Relaxed structures: Cmcm NiB(110) on I41/a BaWO4(001)

8 cells of NiB(110) on 3 of BaWO4(001), with [1-10] along [110]; the film is strained by +0.9% and +0.5% in the plane and −0.7% along its normal. The learned potential PET-MAD placed the film on the substrate, for up to three pairs of terminations. DFT then relaxed up to 6 Å on each side of the interface, with the rest of the substrate held and the rest of the film rigid, and the same atoms of each slab alone.

The interface (64 B, 18 Ba, 64 Ni, 72 O and 18 W atoms), relaxed in r2SCAN+rVV10:
236
Lattice="5.609 5.609 0 -11.2181 5.609 0 0 0 43.2" pbc="T T F"
O -1.224 2.014 7.223
O -4.401 3.602 7.223
O 1.208 3.602 7.223
O -6.833 7.623 7.223
O -1.224 7.623 7.223
O -4.401 9.211 7.223
Ba -8.413 5.607 8.143
Ba -2.804 5.607 8.143
Ba 2.805 5.607 8.143
W -0.004 2.802 8.228
W -5.613 8.411 8.228
W -0.004 8.411 8.228
O 0.81 1.493 9.162
O -6.423 4.106 9.173
O -0.814 4.106 9.173
O -4.799 7.102 9.162
O 0.81 7.102 9.162
O -6.423 9.715 9.173
O -2.076 1.507 10.299
O -3.533 4.098 10.297
O 2.076 4.098 10.297
O -7.685 7.116 10.299
O -2.076 7.116 10.299
O -3.533 9.707 10.297
Ba 0.001 0 11.285
W -2.804 2.803 11.287
Ba -5.608 5.609 11.285
Ba 0.001 5.609 11.285
W -8.413 8.412 11.287
W -2.804 8.412 11.287
O -4.1 2.088 12.284
O 1.509 2.088 12.284
O -1.509 3.521 12.284
O -4.1 7.697 12.284
O -7.118 9.13 12.284
O -1.509 9.13 12.284
O -9.709 4.892 13.425
O -4.1 4.892 13.425
O 1.509 4.892 13.425
O -7.118 6.326 13.425
O -1.509 6.326 13.425
O 4.1 6.326 13.425
Ba -5.609 2.804 14.425
Ba 0 2.804 14.425
W -8.414 5.609 14.425
W -2.804 5.609 14.425
W 2.804 5.609 14.425
Ba -5.609 8.414 14.425
O -7.697 4.314 15.424
O -2.088 4.314 15.424
O 3.521 4.314 15.424
O -9.13 6.904 15.424
O -3.521 6.904 15.424
O 2.088 6.904 15.424
O -0.717 1.295 16.565
O -4.892 4.314 16.565
O 0.717 4.314 16.565
O -6.326 6.904 16.565
O -0.717 6.904 16.565
O -4.892 9.923 16.565
W 0 0 17.565
Ba -2.804 2.804 17.565
Ba 2.804 2.804 17.565
W -5.609 5.609 17.565
W 0 5.609 17.565
Ba -2.804 8.414 17.565
O -6.904 4.892 18.564
O -1.295 4.892 18.564
O 4.314 4.892 18.564
O -9.923 6.326 18.564
O -4.314 6.326 18.564
O 1.295 6.326 18.564
O -1.295 2.088 19.705
O -4.314 3.521 19.705
O 1.295 3.521 19.705
O -6.904 7.697 19.705
O -1.295 7.697 19.705
O -4.314 9.13 19.705
W -5.612 2.811 20.709
W -0.002 2.808 20.703
Ba -8.438 5.592 20.703
Ba -2.81 5.61 20.657
Ba 2.835 5.638 20.695
W -5.61 8.417 20.703
O 0.709 1.522 21.711
O -6.372 4.098 21.692
O -0.707 4.099 21.718
O -4.91 7.132 21.729
O 0.773 7.142 21.696
O -6.32 9.706 21.706
O -1.91 7.128 22.623
O -3.693 4.121 22.663
O -2.015 1.577 22.846
O 2.21 4.19 22.851
O -7.845 7.031 22.889
O -3.579 9.661 22.866
W -2.856 2.919 23.683
W -2.672 8.347 23.678
W 2.825 2.833 23.83
Ba 0.115 5.625 23.863
Ba -5.675 5.686 23.911
Ba -11.188 5.628 23.965
O -1.353 9.065 24.647
O -4.09 2.201 24.747
O -1.694 3.86 24.666
O -3.752 7.411 24.745
O -6.906 8.963 24.699
O 1.411 2.317 24.806
Ni 0.325 2.322 26.566
Ni -6.776 3.737 26.607
Ni -1.844 4.426 26.578
Ni -3.9 6.561 26.588
Ni 1.053 7.237 26.626
Ni -6.092 8.642 26.562
Ni 3.043 5.16 26.726
Ni -8.814 5.827 26.718
B -1.129 0.95 27.113
B -5.328 5.139 27.093
B 1.156 5.322 27.082
B -0.452 5.868 27.082
B -4.651 10.034 27.064
B 1.707 3.714 27.203
B -7.446 7.228 27.222
B -3.21 3.038 27.282
B -3.634 4.743 27.33
B -10.653 6.127 27.326
B -5.732 6.84 27.339
B -2.53 7.927 27.278
B -1.469 2.658 27.432
B -0.786 7.562 27.414
B -2.967 9.617 27.351
B -7.816 8.969 27.499
Ni -4.975 3.418 28.279
Ni -0.051 4.099 28.271
Ni -7.035 5.485 28.31
Ni -2.148 6.183 28.28
Ni 2.795 6.938 28.334
Ni -9.177 7.607 28.327
Ni -4.312 8.325 28.272
Ni -6.36 10.416 28.289
Ni -0.395 1.652 29.107
Ni -2.479 3.763 29.148
Ni -9.505 5.141 29.108
Ni -4.592 5.861 29.078
Ni 0.292 6.581 29.076
Ni -6.716 7.966 29.128
Ni -1.788 8.652 29.136
Ni 2.432 4.437 29.159
B -3.916 2.343 29.827
B 0.986 3.043 29.838
B -6.004 4.447 29.844
B -1.093 5.149 29.832
B 3.807 5.843 29.844
B -8.119 6.533 29.836
B -3.218 7.243 29.815
B -5.317 9.355 29.842
B -2.188 1.961 30.213
B -4.29 4.065 30.194
B 0.62 4.776 30.182
B -6.391 6.161 30.2
B -1.488 6.863 30.191
B -8.505 8.259 30.218
B -3.594 8.964 30.188
B -5.693 11.069 30.203
Ni -0.79 3.345 30.986
Ni -7.808 4.746 30.984
Ni -2.906 5.457 30.976
Ni 1.997 6.157 30.972
Ni -9.921 6.846 30.98
Ni -5.007 7.549 30.971
Ni -0.089 8.253 30.98
Ni -7.101 9.649 31.004
Ni -1.13 0.905 31.762
Ni -3.234 3.008 31.762
Ni 1.674 3.709 31.762
Ni -5.337 5.112 31.762
Ni -0.429 5.813 31.762
Ni -7.44 7.215 31.762
Ni -2.533 7.916 31.762
Ni -4.636 10.02 31.762
B 0.248 2.295 32.517
B -6.763 3.697 32.517
B -1.855 4.399 32.517
B 3.053 5.1 32.517
B -8.866 5.801 32.517
B -3.958 6.502 32.517
B 0.95 7.203 32.517
B -6.062 8.605 32.517
B -5.035 3.318 32.887
B -0.127 4.019 32.887
B -7.139 5.421 32.887
B -2.231 6.122 32.887
B 2.677 6.823 32.887
B -9.242 7.524 32.887
B -4.334 8.226 32.887
B -6.437 10.329 32.887
Ni -1.534 2.611 33.602
Ni -3.638 4.715 33.602
Ni 1.27 5.416 33.602
Ni -10.649 6.117 33.602
Ni -5.741 6.818 33.602
Ni -0.833 7.519 33.602
Ni -7.845 8.922 33.602
Ni -2.937 9.623 33.602
Ni -4.016 2.233 34.406
Ni 0.892 2.934 34.406
Ni -6.119 4.336 34.406
Ni -1.211 5.037 34.406
Ni 3.697 5.738 34.406
Ni -8.222 6.44 34.406
Ni -3.314 7.141 34.406
Ni -5.418 9.244 34.406
B -0.44 1.599 35.347
B -2.544 3.702 35.347
B 2.364 4.403 35.347
B -9.555 5.104 35.347
B -4.647 5.806 35.347
B 0.261 6.507 35.347
B -6.75 7.909 35.347
B -1.843 8.61 35.347
B -0.826 3.316 35.573
B -7.837 4.718 35.573
B -2.929 5.419 35.573
B 1.979 6.121 35.573
B -9.94 6.822 35.573
B -5.032 7.523 35.573
B -0.124 8.224 35.573
B -7.136 9.626 35.573
Ni -2.24 1.903 36.028
Ni -4.343 4.007 36.028
Ni 0.565 4.708 36.028
Ni -6.446 6.11 36.028
Ni -1.539 6.811 36.028
Ni -8.55 8.214 36.028
Ni -3.642 8.915 36.028
Ni -5.745 11.018 36.028

The strained slab of Cmcm NiB(110) alone (64 B and 64 Ni atoms), relaxed in r2SCAN+rVV10:
128
Lattice="5.609 5.609 0 -11.2181 5.609 0 0 0 22.4" pbc="T T F"
B -1.976 2.188 6.493
B 0.828 4.992 6.493
B -6.182 6.396 6.494
B -3.382 9.196 6.492
Ni 0.065 2.394 6.561
Ni -6.948 3.796 6.561
Ni -1.767 4.232 6.562
Ni 2.87 5.198 6.561
Ni -8.779 5.632 6.562
Ni -4.141 6.601 6.56
Ni 1.038 7.036 6.562
Ni -5.974 8.439 6.562
B -1.126 0.846 6.975
B -3.316 3.036 6.981
B 1.679 3.65 6.975
B -5.332 5.053 6.977
B -0.511 5.84 6.981
B -7.522 7.243 6.983
B -2.527 7.857 6.977
B -4.718 10.048 6.983
B -3.593 4.774 7.237
B -10.605 6.177 7.237
B -0.788 7.578 7.237
B -7.8 8.981 7.237
Ni -5.017 3.359 8.049
Ni -9.223 7.565 8.05
Ni -2.212 6.163 8.05
Ni -6.419 10.37 8.05
Ni -0.02 4.138 8.222
Ni -7.031 5.539 8.222
Ni 2.785 6.942 8.222
Ni -4.227 8.344 8.223
Ni -0.364 1.58 8.982
Ni -2.576 3.797 8.981
Ni 2.44 4.384 8.982
Ni -9.587 5.2 8.982
Ni -4.571 5.786 8.982
Ni 0.229 6.602 8.981
Ni -6.783 8.004 8.982
Ni -1.767 8.591 8.982
B -3.934 2.331 9.664
B 0.974 3.027 9.668
B -6.037 4.429 9.668
B -1.129 5.136 9.664
B 3.779 5.831 9.668
B -8.14 6.538 9.664
B -3.233 7.234 9.668
B -5.336 9.343 9.664
B -2.178 1.982 10.025
B -4.329 4.035 10.039
B 0.627 4.787 10.025
B -6.385 6.189 10.025
B -1.525 6.84 10.039
B -8.536 8.242 10.039
B -3.58 8.994 10.025
B -5.732 11.047 10.039
Ni -0.808 3.349 10.797
Ni -7.819 4.751 10.797
Ni -2.92 5.443 10.847
Ni 1.997 6.153 10.797
Ni -9.931 6.846 10.847
Ni -5.015 7.556 10.797
Ni -0.115 8.248 10.847
Ni -7.127 9.65 10.847
Ni -1.148 0.901 11.595
Ni -3.252 3.004 11.595
Ni 1.656 3.705 11.595
Ni -5.355 5.108 11.595
Ni -0.447 5.809 11.595
Ni -7.458 7.211 11.595
Ni -2.551 7.912 11.595
Ni -4.654 10.015 11.595
B 0.23 2.291 12.35
B -6.781 3.693 12.35
B -1.873 4.394 12.35
B 3.035 5.096 12.35
B -8.884 5.797 12.35
B -3.976 6.498 12.35
B 0.932 7.199 12.35
B -6.08 8.601 12.35
B -5.053 3.314 12.72
B -0.145 4.015 12.72
B -7.157 5.417 12.72
B -2.249 6.118 12.72
B 2.659 6.819 12.72
B -9.26 7.52 12.72
B -4.352 8.222 12.72
B -6.455 10.325 12.72
Ni -1.552 2.607 13.435
Ni -3.656 4.711 13.435
Ni 1.252 5.412 13.435
Ni -10.667 6.113 13.435
Ni -5.759 6.814 13.435
Ni -0.851 7.515 13.435
Ni -7.863 8.918 13.435
Ni -2.955 9.619 13.435
Ni -4.034 2.229 14.239
Ni 0.874 2.93 14.239
Ni -6.137 4.332 14.239
Ni -1.229 5.033 14.239
Ni 3.679 5.734 14.239
Ni -8.24 6.436 14.239
Ni -3.332 7.137 14.239
Ni -5.436 9.24 14.239
B -0.458 1.595 15.18
B -2.562 3.698 15.18
B 2.346 4.399 15.18
B -9.573 5.1 15.18
B -4.665 5.801 15.18
B 0.243 6.503 15.18
B -6.768 7.905 15.18
B -1.861 8.606 15.18
B -0.844 3.312 15.406
B -7.855 4.714 15.406
B -2.947 5.415 15.406
B 1.961 6.117 15.406
B -9.958 6.818 15.406
B -5.05 7.519 15.406
B -0.143 8.22 15.406
B -7.154 9.622 15.406
Ni -2.258 1.899 15.861
Ni -4.361 4.003 15.861
Ni 0.547 4.704 15.861
Ni -6.464 6.106 15.861
Ni -1.557 6.807 15.861
Ni -8.568 8.21 15.861
Ni -3.66 8.911 15.861
Ni -5.763 11.014 15.861
